Relaxed structures: amorphous SiO2/HfO2 with an oxide layer of 50% Ga and 50% Pr

Each slab has the added oxide between SiO2 below and HfO2 above. Learned potentials melted, quenched and relaxed it. DFT then relaxed only its middle, for up to 12 steps.

A slab (Ga4Hf24O108Pr4Si24), relaxed in r2SCAN:
164
Lattice="10.5 0 0 0 10.5 0 0 0 29" pbc="T T F"
O 4.816 9.271 5.473
O 5.303 1.534 5.599
O 2.946 6.941 5.696
O 7.318 10.379 5.684
O 1.127 8.597 5.787
O 5.71 4.229 5.9
Si 5.718 0.02 6.046
O 1.994 0.681 6.116
O 5.503 6.865 6.181
Si 4.252 7.87 6.188
O 0.053 6.23 6.263
O 3.381 3.003 6.447
O 7.854 5.862 6.398
Si 1.434 7.113 6.381
O 9.991 10.393 6.39
Si 5.011 2.874 6.481
O 0.699 2.908 6.556
Si 1.025 9.971 6.615
Si 8.499 0.38 6.696
O 8.59 2.023 6.673
Si 6.28 5.552 6.687
Si 2.096 2.129 6.872
Si 9.253 5.872 7.231
Si 9.8 2.844 7.403
O 5.594 0.103 7.669
O 3.852 8.416 7.655
O 9.397 4.352 7.769
O 5.571 2.79 8.025
O 1.685 7.072 8.001
O 1.512 9.627 8.145
O 8.112 10.235 8.139
O 6.005 5.307 8.288
O 2.183 1.842 8.476
O 9.069 6.907 8.494
Si 2.499 8.381 8.537
O 10.091 1.973 8.74
Si 6.66 10.375 8.851
Si 5.738 3.947 9.164
O 6.925 8.75 9.293
Si 8.285 7.855 9.572
Si 0.947 1.759 9.664
O 7.095 3.675 9.992
O 2.715 8.52 10.106
O 6.511 0.715 10.208
O 4.508 4.096 10.18
O 9.615 8.617 10.152
O 0.464 0.356 10.525
O 7.66 6.934 10.767
O 1.252 2.754 10.856
O 5.133 7.966 10.871
Si 9.998 9.772 11.195
Si 3.623 8.17 11.376
Si 7.348 3.463 11.562
Si 6.314 7.17 11.622
Si 7.221 0.699 11.7
O 8.103 2.071 11.82
Si 4.761 4.398 11.76
O 8.431 10.079 11.767
O 5.621 5.758 11.951
O 8.252 4.662 12.111
O 2.99 6.857 12.06
O 5.88 3.322 12.304
O 3.353 4.508 12.489
O 3.684 9.338 12.48
O 10.483 9.186 12.682
O 6.232 0.472 12.896
O 6.719 7.889 13.039
Pr 1.229 3.197 13.12
Si 8.663 5.307 13.517
Si 3.22 6.043 13.474
O 9.269 6.814 13.476
Hf 8.443 8.712 13.703
O 0.232 1.138 14.072
Si 3.679 9.129 14.1
O 9.837 4.419 14.157
O 1.907 5.418 14.248
Ga 0.903 9.923 14.15
O 3.358 7.553 14.41
O 4.472 5.448 14.451
O 7.367 5.358 14.554
O 2.606 10.199 14.584
O 2.79 2.784 14.7
O 8.364 10.464 14.719
O 5.047 9.323 14.954
Pr 6.072 0.888 15.122
O 8.028 8.006 15.545
O 0.476 8.662 15.534
Hf 9.567 1.417 15.645
Pr 0.115 6.24 15.562
Pr 5.722 7.138 15.551
O 7.888 2.506 15.656
Ga 6.905 4.018 15.655
Hf 3.277 4.291 15.687
O 5.238 3.234 15.933
O 0.347 2.848 16.197
O 1.839 5.342 16.873
Ga 7.975 8.817 17.227
O 6.952 10.377 17.239
O 10.02 0.18 17.265
O 4.535 5.711 17.322
O 6.86 4.741 17.403
Hf 0.876 9.056 17.533
O 2.622 9.901 17.471
O 9.775 5.144 17.598
O 3.067 3.556 17.762
O 6.659 7.655 17.811
Hf 0.94 3.592 17.879
Hf 5.085 3.458 18.012
O 4.603 1.508 18.149
O 9.46 8.058 18.108
Ga 8.196 3.921 18.402
O 1.357 7.313 18.489
O 9.551 2.754 18.634
Hf 2.955 5.952 18.745
O 6.821 2.579 18.804
O 1.401 1.899 18.944
Hf 2.984 0.552 18.987
Hf 6.349 0.613 19.038
Hf 5.964 6.357 19.062
Hf 10.041 6.371 19.143
Hf 10.012 0.908 19.203
O 4.301 7.28 19.335
O 1.008 9.985 19.545
O 4.711 4.676 19.622
O 1.126 4.97 19.568
O 8.155 5.309 19.644
O 8.22 10.398 19.608
O 4.69 10.101 19.683
O 2.895 0.873 21.253
O 6.391 0.87 21.255
O 9.895 0.869 21.259
O 2.897 6.123 21.261
O 6.393 6.12 21.264
O 9.892 6.119 21.263
O 2.889 3.596 21.456
O 6.391 3.595 21.455
O 9.896 3.592 21.454
O 2.891 8.848 21.458
O 6.393 8.842 21.453
O 9.892 8.844 21.45
Hf 1.142 4.708 21.748
Hf 4.641 4.71 21.748
Hf 8.144 4.709 21.746
Hf 1.141 9.96 21.74
Hf 4.644 9.957 21.741
Hf 8.142 9.958 21.74
Hf 2.892 2.12 22.84
Hf 6.39 2.122 22.838
Hf 9.893 2.123 22.841
Hf 2.892 7.373 22.845
Hf 6.393 7.371 22.845
Hf 9.893 7.375 22.843
O 1.15 0.827 23.213
O 4.644 0.827 23.213
O 8.135 0.83 23.21
O 1.149 6.08 23.217
O 4.643 6.077 23.223
O 8.144 6.079 23.219
O 1.14 3.267 23.273
O 4.638 3.267 23.269
O 8.144 3.269 23.266
O 1.138 8.52 23.267
O 4.644 8.517 23.267
O 8.143 8.521 23.267

A slab (Ga4Hf24O108Pr4Si24), relaxed in r2SCAN:
164
Lattice="10.5 0 0 0 10.5 0 0 0 29" pbc="T T F"
O 3.835 1.949 5.254
O 5.42 7.312 5.253
O 4.566 9.791 5.336
O 7.179 9.641 5.414
O 4.214 4.76 5.501
O 2.009 0.063 5.687
O 0.617 8.298 5.744
O 9.753 10.49 5.746
O 2.869 7.014 5.792
Si 5.799 8.831 5.819
Si 3.579 0.453 5.897
O 0.619 5.64 5.88
Si 4.319 6.324 5.996
O 7.817 1.751 6.103
Si 3.627 3.347 6.1
Si 8.202 0.136 6.226
Si 0.658 9.84 6.242
O 2.006 3.444 6.277
Si 1.352 7.005 6.34
O 9.778 3.491 6.388
Si 0.667 4.243 6.71
Si 8.435 2.931 7.088
O 5.976 8.555 7.412
O 3.978 0.544 7.475
O 4.425 3.103 7.496
O 7.401 4.099 7.611
O 4.625 6.351 7.599
O 8.092 10.269 7.821
O 0.725 9.852 7.851
O 1.272 7.04 7.974
Si 4.677 1.736 8.334
O 0.771 4.534 8.309
Si 5.634 7.336 8.425
O 8.822 2.155 8.455
O 6.238 1.427 8.658
Si 7.788 0.97 8.869
O 6.863 6.361 8.875
Si 7.205 4.802 9.084
Si 1.255 5.882 9.129
Si 1.159 9.925 9.392
O 4.766 7.888 9.648
O 2.325 8.851 9.592
O 1.715 0.869 9.846
O 4.016 1.967 9.774
O 2.696 6.205 9.859
O 5.984 4.123 9.956
O 8.534 4.722 9.994
Si 3.265 7.705 10.186
O 7.983 0.357 10.344
O 10.37 9.59 10.327
O 0.274 5.929 10.395
Si 2.8 1.63 10.765
Si 9.366 0.06 11.156
Si 9.521 5.268 11.176
O 2.209 3.065 11.333
O 10.043 1.456 11.445
Si 5.704 4.222 11.551
O 6.639 7.9 11.633
O 3.353 8.065 11.758
O 3.394 0.807 12.022
O 4.204 4.686 12.009
O 8.963 6.567 12.023
O 6.71 5.314 12.174
O 5.961 2.821 12.348
O 9.792 4.162 12.3
Si 2.87 3.917 12.546
Si 7.43 6.741 12.461
O 9.024 9.865 12.608
Ga 9.692 2.468 12.872
Ga 5.656 8.31 13.122
Si 2.894 8.113 13.302
O 1.976 4.853 13.499
O 1.37 7.628 13.489
O 5.837 10.062 13.541
O 7.975 1.911 13.692
O 3.264 2.798 13.714
Ga 7.659 10.496 13.681
Hf 3.946 0.852 13.931
Si 6.523 2.753 13.898
O 4.256 7.399 13.909
O 7.073 7.221 14.024
O 2.867 9.59 13.97
O 0.297 1.702 14.137
Pr 0.336 9.676 14.546
O 6.593 4.161 14.632
O 5.639 1.69 14.779
Hf 1.535 3.027 15.038
Hf 0.876 6.244 15.02
Pr 4.734 5.417 15.16
O 0.189 4.423 15.313
O 8.507 10.068 15.254
O 10.035 7.638 15.392
O 2.619 1.123 15.597
O 2.534 7.032 15.878
O 2.968 4.192 16.038
Pr 7.82 7.723 16.356
Pr 7.539 1.103 16.795
O 5.771 6.328 16.96
O 1.035 2.601 17.21
O 6.563 9.523 17.243
O 8.868 2.92 17.295
O 6.198 3.019 17.364
O 0.798 6.058 17.447
O 1.341 9.614 17.355
O 8.387 5.804 17.533
Hf 2.364 1.034 17.634
Hf 2.279 7.672 17.743
Hf 2.14 4.417 17.838
Ga 7.619 4.189 17.94
O 4.234 0.63 18.155
O 9.242 8.066 18.448
O 4.026 8.278 18.437
O 9.22 0.66 18.521
O 3.243 2.869 18.529
O 3.287 5.878 18.495
Hf 10.063 2.598 18.848
Hf 5.21 6.349 18.844
Hf 5.482 9.62 18.844
Hf 5.141 2.505 18.938
Hf 9.862 6.08 18.911
Hf 10.379 9.601 18.944
O 1.166 0.912 19.362
O 6.403 0.943 19.409
O 0.882 4.304 19.411
O 8.894 4.253 19.418
O 6.072 4.488 19.355
O 1.12 7.867 19.436
O 6.403 7.852 19.456
O 5.106 2.648 21.06
O 10.36 2.632 21.061
O 5.109 6.138 21.06
O 10.364 6.136 21.062
O 5.108 9.636 21.053
O 10.357 9.641 21.056
O 7.639 6.136 21.249
O 2.385 9.641 21.248
O 2.385 2.642 21.259
O 7.634 2.642 21.255
O 2.387 6.139 21.256
O 7.631 9.637 21.259
Hf 1.269 0.89 21.542
Hf 6.522 0.89 21.541
Hf 1.272 4.391 21.547
Hf 6.518 4.391 21.545
Hf 1.272 7.891 21.54
Hf 6.521 7.885 21.541
Hf 3.855 2.642 22.646
Hf 9.106 2.637 22.643
Hf 3.857 6.141 22.645
Hf 9.105 6.136 22.643
Hf 3.855 9.64 22.636
Hf 9.108 9.637 22.641
O 5.148 0.892 23.008
O 10.399 0.885 23.015
O 5.149 4.393 23.02
O 10.398 4.386 23.017
O 5.149 7.891 23.012
O 10.399 7.892 23.009
O 2.708 0.889 23.067
O 7.959 0.891 23.069
O 2.708 4.394 23.077
O 7.957 4.391 23.071
O 2.708 7.894 23.067
O 7.959 7.883 23.069

A slab (Ga4Hf24O108Pr4Si24), relaxed in r2SCAN:
164
Lattice="10.5 0 0 0 10.5 0 0 0 29" pbc="T T F"
O 3.696 0.195 5.208
O 1.957 2.213 5.246
O 0.95 10.071 5.295
O 6.264 9.827 5.408
O 7.103 7.134 5.581
O 8.821 9.131 5.591
Si 2.177 0.62 5.668
O 6.562 4.452 5.676
O 9.173 5.46 5.672
O 1.336 4.87 5.762
O 0.394 7.495 5.923
O 3.919 3.954 6.021
Si 7.304 8.705 6.036
Si 5.102 0.3 6.064
Si 2.313 3.588 6.112
Si 7.601 5.665 6.118
Si 10.387 9.056 6.079
O 5.554 1.892 6.184
Si 0.138 5.901 6.273
Si 5.445 3.518 6.478
O 2.238 0.575 7.277
O 4.855 10.169 7.549
O 6.982 8.707 7.65
O 10.259 9.547 7.622
O 2.057 3.175 7.66
O 7.612 5.646 7.741
O 0.058 5.784 7.887
O 5.776 3.847 8.068
Si 1.889 1.726 8.344
Si 5.565 8.991 8.414
O 4.657 7.613 8.454
O 0.335 1.472 8.74
Si 6.919 4.729 8.872
Si 10.296 10.442 8.95
Si 9.737 5.493 9.292
O 8.783 0.243 9.463
O 2.86 1.552 9.615
O 8.411 4.463 9.58
O 6.114 5.793 9.835
O 9.511 7.023 9.879
Si 5.274 7.199 9.934
O 5.928 8.749 10.011
O 0.51 9.416 10.005
O 0.275 4.727 10.316
Si 0.117 7.978 10.649
O 1.414 7.02 10.8
Si 8.304 0.425 11.003
O 6.908 1.227 11.059
Si 3.053 1.339 11.225
O 4.266 7.031 11.173
Si 1.19 5.501 11.4
O 4.427 2.12 11.648
O 2.685 4.906 11.598
O 7.967 9.462 11.553
O 3.181 10.319 11.719
O 9.564 1.08 11.831
O 1.673 1.962 11.885
Si 5.998 2.122 12.084
O 6.678 3.553 12.081
O 10.157 8.267 12.185
Si 3.702 5.989 12.277
O 7.839 6.981 12.482
Si 8.554 8.393 12.59
Si 0.361 1.508 12.743
O 0.352 5.552 12.824
Pr 8.228 4.848 12.995
O 4.861 5.403 13.189
O 2.712 6.881 13.267
O 10.297 2.828 13.539
O 6.092 1.416 13.604
Pr 2.775 9.199 13.562
O 0.825 0.297 13.748
O 8.462 9.095 14.042
Ga 1.133 6.473 14.242
Ga 5.181 6.395 14.67
O 4.754 8.209 14.66
Si 6.566 1.901 15.095
O 7.213 3.391 15.054
Ga 0.279 3.641 15.098
O 6.959 6.148 15.09
O 1.004 8.077 15.069
O 9.474 4.937 15.199
O 1.729 4.984 15.392
Pr 6.631 9.21 15.497
Pr 10.022 9.921 15.548
O 7.703 0.864 15.661
O 4.346 5.492 16.049
O 5.244 1.845 16.073
O 0.866 2.318 16.168
Hf 7.783 4.831 16.303
Si 2.923 5.021 16.531
O 8.453 8.367 16.498
O 3.041 3.647 17.467
O 9.348 3.915 17.747
O 6.635 3.55 17.82
O 2.498 6.021 17.791
O 7.088 6.03 17.889
O 10.495 9.131 17.883
O 3.046 1.083 18.005
Hf 1.358 2.243 18.04
Hf 4.871 2.23 18.025
O 9.983 1.237 18.115
O 6.27 8.618 18.077
O 6.579 1.017 18.188
O 10.058 6.518 18.183
O 3.145 8.622 18.161
Hf 8.315 7.656 18.259
Hf 8.232 2.3 18.458
Hf 1.297 7.696 18.458
Ga 4.729 7.861 18.762
O 1.193 3.821 19.366
O 4.696 3.82 19.472
Hf 2.948 4.91 19.525
Hf 6.536 4.914 19.502
Hf 9.882 4.979 19.488
O 8.353 9.129 19.632
Hf 3.057 10.24 19.608
Hf 6.518 10.151 19.632
Hf 10.126 10.277 19.567
O 4.737 6.329 19.794
O 4.762 1.124 19.944
O 8.186 3.732 19.935
O 1.317 1.095 19.957
O 1.375 6.33 20.043
O 1.327 9.049 19.972
O 8.311 1.066 20.08
O 8.25 6.303 20.062
O 4.77 9.141 20.108
O 3.034 5.199 21.674
O 6.535 5.198 21.671
O 10.031 5.197 21.673
O 3.026 10.448 21.674
O 6.531 10.448 21.674
O 10.029 10.448 21.675
O 3.035 2.476 21.874
O 6.537 2.477 21.871
O 10.034 2.476 21.872
O 3.034 7.727 21.868
O 6.532 7.726 21.866
O 10.034 7.726 21.869
Hf 1.283 1.364 22.16
Hf 4.786 1.366 22.159
Hf 8.284 1.363 22.16
Hf 1.284 6.615 22.156
Hf 4.783 6.614 22.154
Hf 8.283 6.614 22.153
Hf 3.035 3.95 23.261
Hf 10.034 3.95 23.26
Hf 6.537 3.953 23.259
Hf 3.032 9.201 23.259
Hf 6.532 9.199 23.258
Hf 10.032 9.2 23.259
O 1.285 5.245 23.629
O 4.786 5.246 23.628
O 8.284 5.249 23.631
O 1.281 10.496 23.633
O 4.78 10.497 23.63
O 8.282 10.497 23.635
O 1.283 2.804 23.688
O 4.787 2.806 23.685
O 8.285 2.807 23.685
O 1.283 8.055 23.681
O 4.783 8.054 23.682
O 8.281 8.056 23.678

A slab (Ga4Hf24O108Pr4Si24), relaxed in r2SCAN:
164
Lattice="10.5 0 0 0 10.5 0 0 0 29" pbc="T T F"
O 6.327 1.685 5.346
O 8.274 3.358 5.265
O 5.627 4.313 5.58
O 10.084 5.055 5.674
O 4.597 10.316 5.706
O 1.891 0.118 5.805
Si 6.782 3.162 5.837
O 0.167 2.249 5.979
Si 9.652 3.538 6.121
O 1.067 7.062 6.127
O 9.02 7.674 6.146
O 9.786 10.264 6.106
O 7.184 9.766 6.208
Si 5.993 0.391 6.274
O 3.271 8.268 6.346
O 3.303 5.57 6.421
Si 3.222 9.884 6.426
Si 0.534 0.724 6.508
Si 10.114 6.482 6.484
Si 8.67 9.215 6.637
Si 4.653 4.762 6.846
Si 2.508 6.942 6.838
O 6.888 3.154 7.465
O 4.352 3.371 7.682
O 9.363 3.619 7.704
O 5.704 0.952 7.798
O 5.41 5.811 7.812
O 3.261 10.345 7.978
O 0.81 0.624 8.138
O 9.987 6.098 8.076
Si 5.638 2.513 8.271
O 8.748 9.251 8.258
O 2.224 7.022 8.431
Si 9.175 4.836 8.743
O 6.569 7.898 8.756
Si 2.168 0.381 9.028
O 7.698 5.417 9.007
Si 6.348 6.304 9.012
Si 7.65 8.956 9.383
O 2.868 1.749 9.61
O 5.98 2.977 9.811
Si 1.862 6.8 9.964
O 7.077 10.348 9.973
O 9.749 4.515 10.201
O 1.826 5.201 10.299
O 5.535 5.619 10.3
O 0.362 7.335 10.418
O 1.974 9.952 10.371
O 8.256 8.095 10.585
Si 5.525 4.125 10.934
O 2.918 7.612 10.894
Si 3.722 1.8 10.973
O 4.904 0.705 11.053
Si 0.548 4.637 11.145
O 4.126 3.361 11.348
Si 6.413 0.176 11.437
O 0.776 3.131 11.624
Si 2.419 8.976 11.68
Si 0.017 7.315 12.029
Si 7.713 8.025 12.119
O 6.618 9.226 12.229
O 2.795 1.515 12.257
O 0.334 5.723 12.389
O 6.957 6.646 12.372
O 7.08 1.197 12.46
O 6.154 4.237 12.465
O 1.085 8.406 12.572
Si 1.449 2.257 12.79
O 9.186 7.827 12.79
O 3.207 9.508 12.921
O 0.517 1.081 13.357
Si 7.013 5.378 13.353
O 8.438 4.749 13.739
O 2.01 3.228 13.928
Pr 4.332 2.629 14.048
O 5.228 0.445 14.399
Hf 7.243 0.427 14.419
O 8.565 1.95 14.809
O 6.408 5.904 14.779
O 7.689 9.096 14.768
Ga 10.348 1.717 14.926
Pr 1.744 9.18 14.883
O 3.923 4.598 15.097
Pr 1.75 5.201 15.38
Hf 8.55 4.027 15.614
O 0.39 7.305 15.576
O 3.232 7.668 15.658
O 0.011 3.451 15.763
O 6.63 3.464 15.88
Ga 5.373 4.922 16.086
Ga 4.941 0.326 16.236
O 3.734 1.709 16.185
O 0.58 0.781 16.26
O 6.748 0.814 16.426
Pr 7.163 7.638 16.427
O 8.737 5.647 16.88
O 5.205 6.38 17.279
O 5.062 9.229 17.255
O 1.966 3.693 17.476
O 1.91 6.275 17.524
Hf 0.112 7.444 17.543
O 8.955 8.638 17.514
O 1.687 8.882 17.506
Hf 3.524 7.615 17.596
O 8.722 3.059 17.652
O 5.078 3.796 17.693
Hf 0.385 2.27 17.754
Hf 6.723 2.335 17.833
Ga 3.518 2.517 17.952
O 2.136 1.342 18.512
O 4.939 1.329 18.488
O 10.264 0.661 18.88
O 7.297 0.696 18.98
Hf 8.729 4.799 18.975
O 10.411 5.978 19.002
Hf 1.852 4.948 19.128
O 7.143 5.98 19.084
Hf 8.764 9.833 19.126
Hf 1.603 10.064 19.137
Hf 5.325 5.146 19.2
Hf 5.48 10.041 19.169
O 3.591 6.22 19.319
O 3.548 9.073 19.441
O 0.148 3.487 19.5
O 6.964 3.492 19.57
O 3.471 3.59 19.623
O 0.062 8.693 19.592
O 6.987 8.747 19.58
O 1.782 4.686 21.23
O 5.284 4.69 21.231
O 8.775 4.691 21.232
O 1.782 9.935 21.225
O 5.283 9.939 21.226
O 8.774 9.939 21.226
O 1.785 2.16 21.42
O 5.287 2.162 21.426
O 8.785 2.163 21.424
O 1.785 7.409 21.422
O 5.285 7.412 21.426
O 8.784 7.412 21.424
Hf 0.035 3.275 21.712
Hf 3.535 3.275 21.712
Hf 7.035 3.28 21.715
Hf 0.035 8.524 21.708
Hf 3.537 8.524 21.709
Hf 7.034 8.529 21.712
Hf 1.785 0.688 22.808
Hf 5.286 0.689 22.811
Hf 8.784 0.69 22.81
Hf 1.785 5.939 22.812
Hf 5.286 5.94 22.816
Hf 8.783 5.941 22.815
O 0.036 1.835 23.237
O 3.534 1.835 23.238
O 7.036 1.837 23.238
O 0.034 4.645 23.183
O 3.535 4.644 23.185
O 7.032 4.646 23.193
O 0.035 7.087 23.238
O 3.534 7.087 23.239
O 7.036 7.088 23.24
O 0.032 9.894 23.177
O 3.534 9.894 23.18
O 7.033 9.896 23.188

A slab (Ga4Hf24O108Pr4Si24), relaxed in r2SCAN:
164
Lattice="10.5 0 0 0 10.5 0 0 0 29" pbc="T T F"
O 10.432 10.447 5.018
O 2.629 0.649 5.118
O 0.204 5.222 5.116
O 7.85 9.579 5.141
O 2.8 4.302 5.235
O 0.784 2.546 5.296
O 5.471 4.987 5.347
O 8.093 5.905 5.307
O 6.049 7.687 5.5
O 9.876 7.841 5.469
O 5.212 10.276 5.515
Si 1.084 0.961 5.599
Si 1.238 4.073 5.697
Si 9.383 9.387 5.711
O 4.524 2.376 5.831
Si 6.55 6.152 5.814
Si 9.622 6.257 5.816
Si 4.257 4.004 5.93
Si 6.425 9.243 5.899
Si 4.026 0.804 5.987
O 1.032 0.646 7.187
O 1.184 4.244 7.309
O 9.28 9.691 7.316
O 6.723 6.075 7.408
O 9.85 6.064 7.435
O 3.598 0.367 7.52
O 4.113 4.438 7.488
O 6.734 9.429 7.501
Si 2.177 0.593 8.309
Si 0.467 5.274 8.329
Si 8.024 10.09 8.264
O 7.815 1.216 8.355
O 5.628 2.714 8.634
Si 4.722 4.019 8.911
Si 6.336 6.441 8.908
O 2.139 2.034 8.993
O 1.58 6.271 8.975
O 5.251 7.64 9.15
Si 6.807 1.957 9.426
O 2.179 9.892 9.396
O 5.612 5.163 9.548
O 10.364 4.42 9.566
O 8.239 9.693 9.843
O 7.609 6.671 9.874
O 3.576 3.854 10.038
O 7.553 3.056 10.346
O 0.068 0.161 10.4
O 6.043 0.899 10.401
Si 2.681 2.584 10.39
Si 1.763 6.733 10.512
Si 4.704 7.874 10.666
O 0.901 8.065 10.791
Si 1.299 9.659 10.758
O 3.3 7.062 10.925
O 4.453 9.428 10.941
O 3.514 1.408 11.121
Si 0.343 4.204 11.104
Si 9.122 10.382 11.07
O 1.382 2.955 11.278
Si 4.833 0.434 11.354
O 1.131 5.589 11.517
Si 7.264 6.523 11.47
O 8.552 1.258 11.691
O 5.837 7.354 11.721
Si 8.229 2.849 11.818
O 9.564 3.788 11.982
O 7.057 5.022 11.981
O 1.891 9.911 12.227
O 8.446 7.101 12.349
O 9.435 9.496 12.346
O 5.056 0.562 12.933
O 3.263 3.478 13.18
O 7.497 2.919 13.303
Pr 2.548 1.299 13.546
Ga 8.593 8.436 13.506
Ga 7.323 4.747 13.768
Pr 1.617 7.994 14.017
O 5.722 5.16 14.54
Hf 3.912 4.419 14.648
Pr 6.481 1.088 14.669
O 7.311 9.115 14.651
O 9.161 0.514 14.814
O 0.845 2.109 14.845
O 8.127 5.993 14.829
O 3.42 6.591 14.906
O 2.641 9.79 14.892
O 9.795 8.182 14.978
O 0.937 6.146 15.431
O 4.67 2.62 15.54
Pr 5.807 7.354 15.467
Si 10.019 1.682 15.562
Ga 9.673 6.205 15.745
O 8.958 2.791 16.122
Hf 8.784 9.56 16.223
O 5.101 10.038 16.209
O 2.879 4.314 16.431
O 7.467 0.59 16.808
Hf 3.186 9.859 16.804
Hf 2.529 6.252 16.914
O 1.895 8.259 17.03
O 10.253 0.829 17.091
O 2.541 1.196 17.215
O 4.562 6.773 17.341
O 7.186 8.491 17.311
Hf 3.836 2.837 17.43
O 8.945 5.868 17.436
O 9.722 8.653 17.814
Hf 8.567 1.965 17.972
O 0.954 5.698 18.092
Hf 6.12 10.229 18.189
O 5.297 1.583 18.327
Ga 8.357 7.379 18.385
O 4.813 4.173 18.501
O 4.296 9.308 18.461
Hf 1.184 1.454 18.755
O 10.216 2.852 18.85
O 7.752 3.56 18.778
Hf 0.87 8.087 18.877
Hf 9.992 4.961 19.082
O 2.486 2.873 19.191
O 2.677 7.026 19.23
Hf 4.844 7.499 19.236
O 1.618 10.02 19.242
O 7.821 0.496 19.302
O 7.058 6.844 19.523
Hf 6.027 3.137 19.566
O 9.747 6.891 19.762
O 6.013 9.194 20.239
O 0.815 4.926 20.847
O 0.88 1.411 20.951
O 5.119 6.737 20.979
O 0.906 8.419 21.014
O 3.37 8.515 21.046
O 6.182 1.55 21.103
O 6.172 4.315 21.102
O 3.447 5.053 21.105
O 3.387 1.397 21.191
Hf 2.547 3.261 21.333
Hf 7.374 10.21 21.339
O 8.642 4.754 21.395
Hf 2.34 6.716 21.352
Hf 2.259 10.212 21.416
Hf 7.583 6.58 21.522
O 8.618 8.606 21.566
O 8.693 1.122 21.991
Hf 7.494 3.059 22.481
Hf 4.857 8.488 22.46
Hf 10.221 4.939 22.579
Hf 4.977 5.189 22.614
Hf 10.279 8.281 22.617
Hf 4.909 1.302 22.713
Hf 10.454 1.602 22.712
O 4.133 3.266 22.783
O 1.218 3.265 22.858
O 1.027 6.691 22.921
O 3.714 6.806 22.95
O 6.206 7.018 22.896
O 6.152 10.025 22.909
O 9.087 6.632 23.04
O 3.603 10.149 23.022
O 0.626 10.176 23.065
O 9.305 3.211 23.421
O 6.665 4.545 23.401
O 6.435 1.992 23.721

A slab (Ga4Hf24O108Pr4Si24), relaxed in r2SCAN:
164
Lattice="10.5 0 0 0 10.5 0 0 0 29" pbc="T T F"
O 8.019 7.15 5.147
O 6.321 9.27 5.252
O 5.318 6.712 5.399
O 4.869 4.063 5.54
O 8.17 0.663 5.602
Si 6.573 7.713 5.725
O 5.598 1.404 5.774
O 0.346 6.641 5.794
Si 6.651 0.181 6.039
O 3.066 2.214 5.952
O 2.818 5.676 6.045
Si 4.449 5.534 6.139
O 0.367 1.914 6.19
Si 9.285 6.987 6.185
Si 4.62 2.615 6.272
O 8.524 3.012 6.371
Si 9.27 1.555 6.467
O 1.88 10.378 6.517
Si 1.857 1.486 6.749
Si 1.638 6.504 6.796
O 9.398 8.479 6.838
O 8.886 5.684 7.068
O 2.342 7.92 7.116
O 6.735 7.722 7.345
Si 8.494 4.187 7.484
O 6.513 10.289 7.637
O 4.791 5.529 7.735
O 9.37 0.597 7.79
Si 1.972 9.331 7.751
O 4.869 2.918 7.873
Si 9.541 9.507 8.094
O 7.057 4.287 8.184
O 2.27 1.735 8.337
O 1.124 5.967 8.262
O 9.59 3.572 8.512
Si 5.484 4.293 8.529
Si 6.81 8.898 8.454
O 0.569 9.319 8.587
O 3.149 9.835 8.743
Si 0.105 4.895 9.107
O 8.331 9.055 9.071
Si 2.888 0.783 9.496
O 5.876 8.476 9.674
O 9.591 5.899 9.888
O 4.274 1.424 10.011
O 5.278 3.998 10.112
O 1.122 4.201 10.153
O 1.882 0.76 10.773
Si 4.572 2.749 10.91
O 2.947 5.934 11.121
O 7.365 6.722 11.076
Si 6.334 8.011 11.175
Si 8.71 5.812 11.257
Si 2.127 4.578 11.359
O 7.955 1.494 11.453
O 3.191 3.376 11.48
O 8.514 4.174 11.482
O 5.01 7.432 11.879
O 6.812 9.335 11.942
O 10.409 2.122 12.031
Si 8.84 2.667 12.068
O 2.433 8.199 12.128
Si 1.182 1.089 12.191
O 5.356 2.134 12.185
Si 3.518 6.987 12.232
Ga 6.592 0.62 12.281
O 9.439 6.418 12.546
O 1.27 4.703 12.768
O 0.827 10.161 12.897
O 2.092 1.893 13.285
Si 1.873 8.991 13.437
Ga 0.313 6.177 13.64
O 8.55 2.831 13.671
O 3.542 6.363 13.715
O 6.345 0.615 14.101
O 0.909 7.841 14.228
O 3.127 9.544 14.264
Pr 4.328 2.085 14.489
Hf 1.179 3.313 14.455
Hf 7.375 4.151 14.736
O 5.42 4.258 14.784
O 0.083 4.953 15.043
Pr 8.486 0.516 15.212
O 2.815 3.925 15.186
O 8.081 5.772 15.448
O 0.178 1.939 15.628
Hf 4.042 5.708 15.559
O 7.484 8.938 15.625
Pr 5.066 9.368 15.623
O 0.416 9.904 15.896
O 2.638 1.173 16.041
O 5.57 7.01 16.084
O 7.686 3.022 16.232
O 2.553 7.189 16.262
Ga 0.839 8.117 16.26
Si 1.108 0.802 16.386
O 5.319 1.23 16.472
O 9.734 7.301 16.726
Hf 7.5 7.37 16.789
Hf 9.745 5.229 16.959
O 7.857 0.536 17.354
Ga 6.641 2.146 17.486
O 3.821 5.228 17.531
O 1.024 5.525 17.922
O 4.27 9.453 17.854
O 1.101 0.773 18.02
O 8.015 5.61 17.984
Pr 3.633 1.309 18.247
O 9.883 3.627 18.239
Hf 2.637 6.786 18.281
O 1.289 8.357 18.305
O 5.264 3.047 18.41
O 7.003 8.604 18.541
O 7.658 2.268 19.171
Hf 7.846 0.171 19.256
O 2.671 3.14 19.31
O 4.371 7.052 19.257
Hf 4.387 4.509 19.4
Hf 5.171 8.821 19.431
Hf 0.951 4.177 19.477
Hf 8.048 4.246 19.517
Hf 1.014 9.874 19.498
O 9.69 0.05 19.991
O 5.998 0.169 19.99
O 6.24 5.087 20.028
O 2.508 5.543 20.008
O 2.769 10.474 20.044
O 9.717 5.207 20.142
O 0.94 4.071 21.67
O 4.435 4.073 21.672
O 7.944 4.075 21.672
O 0.935 9.322 21.665
O 4.445 9.323 21.666
O 7.939 9.325 21.665
O 0.943 1.35 21.853
O 4.438 1.351 21.858
O 7.941 1.35 21.858
O 0.94 6.597 21.863
O 4.44 6.599 21.86
O 7.938 6.599 21.861
Hf 2.689 0.233 22.144
Hf 6.189 0.234 22.146
Hf 9.691 0.231 22.145
Hf 2.689 5.48 22.155
Hf 6.188 5.483 22.152
Hf 9.689 5.481 22.155
Hf 0.94 8.066 23.249
Hf 4.441 8.067 23.249
Hf 7.939 8.07 23.25
Hf 0.942 2.815 23.251
Hf 4.439 2.816 23.253
Hf 7.942 2.816 23.251
O 2.685 4.106 23.629
O 6.19 4.109 23.623
O 9.694 4.109 23.629
O 2.687 9.357 23.612
O 6.191 9.362 23.621
O 9.689 9.36 23.62
O 2.689 1.663 23.678
O 6.189 1.669 23.674
O 9.693 1.666 23.672
O 2.692 6.917 23.681
O 6.188 6.92 23.678
O 9.688 6.919 23.678
